Relaxed crystal structures

Ti2Ga (I4/mcm), relaxed in r2SCAN:
{"group": "I4/mcm", "cell": {"a": 6.262, "c": 5.075}, "sites": [["Ga", "4a", 0, 0, 0.25], ["Ti", "8h", 0.1508, 0.6508, 0]]}

Ti3Ga5 (Pmmm), relaxed in r2SCAN:
{"group": "Pmmm", "cell": {"a": 8.061, "b": 3.834, "c": 4}, "sites": [["Ga", "1a", 0, 0, 0], ["Ga", "1g", 0, 0.5, 0.5], ["Ti", "2k", 0.2306, 0.5, 0], ["Ga", "2j", 0.2651, 0, 0.5], ["Ti", "1b", 0.5, 0, 0], ["Ga", "1h", 0.5, 0.5, 0.5]]}

Ti3Ga (I4/mmm), relaxed in r2SCAN:
{"group": "I4/mmm", "cell": {"a": 3.956, "c": 16.647}, "sites": [["Ga", "4e", 0, 0, 0.1255], ["Ti", "4e", 0, 0, 0.3758], ["Ti", "4c", 0, 0.5, 0], ["Ti", "4d", 0, 0.5, 0.25]]}
